Relaxed structures: P4/nmm BaHI(001) on I4/mmm Sr4As2O(001)

1 cell of BaHI(001) on 1 of Sr4As2O(001), with [010] along [010]; the film is strained by +2.6% and +2.6% in the plane and −2.5% along its normal. The learned potential PET-MAD placed the film on the substrate, for up to three pairs of terminations. DFT then relaxed up to 6 Å on each side of the interface, with the rest of the substrate held and the rest of the film rigid, and the same atoms of each slab alone.

The interface (6 As, 6 Ba, 6 H, 6 I, 3 O and 12 Sr atoms), relaxed in r2SCAN+rVV10:
39
Lattice="4.8388 0 0 0 4.8388 0 0 0 60.48" pbc="T T F"
Sr 0.001 0.007 7.734
As 2.416 2.415 8.267
O 0 4.838 10.338
Sr 2.418 0 10.464
Sr 4.836 2.42 10.467
As 2.419 2.419 12.723
Sr 0 0 13.333
Sr 2.419 2.419 15.835
As 0 0 16.445
Sr 2.419 0 18.659
Sr 0 2.419 18.659
O 2.419 2.419 18.659
As 0 0 20.874
Sr 2.419 2.419 21.484
Sr 0 0 23.986
As 2.419 2.419 24.596
Sr 2.419 0 26.827
Sr 4.838 2.42 26.828
O 0 0 26.876
As 2.418 2.419 29.064
Sr 0.001 0 29.518
I 4.822 4.835 32.774
Ba 2.403 2.415 33.885
H 4.822 2.415 35.189
H 2.403 4.834 35.189
Ba 4.822 4.835 36.501
I 2.403 2.415 37.731
I 4.821 4.835 40.156
Ba 2.403 2.415 41.41
H 4.824 2.415 42.7
H 2.4 4.833 42.698
Ba 4.822 4.834 43.987
I 2.403 2.415 45.242
I 4.821 4.835 47.667
Ba 2.394 2.416 48.897
H 4.815 2.414 50.169
H 2.394 4.833 50.168
Ba 4.816 4.836 51.416
I 2.397 2.417 52.771

The strained slab of P4/nmm BaHI(001) alone (6 Ba, 6 H and 6 I atoms), relaxed in r2SCAN+rVV10:
18
Lattice="4.8388 0 0 0 4.8388 0 0 0 33.6" pbc="T T F"
I 4.823 4.834 6.731
Ba 2.404 2.416 8.056
H 4.823 2.415 9.312
H 2.405 4.835 9.312
Ba 4.824 4.836 10.569
I 2.407 2.415 11.825
I 4.825 4.835 14.25
Ba 2.407 2.415 15.504
H 4.828 2.415 16.794
H 2.404 4.834 16.792
Ba 4.826 4.835 18.081
I 2.407 2.415 19.336
I 4.825 4.835 21.761
Ba 2.398 2.417 22.991
H 4.819 2.414 24.263
H 2.398 4.834 24.262
Ba 4.821 4.837 25.51
I 2.401 2.417 26.865
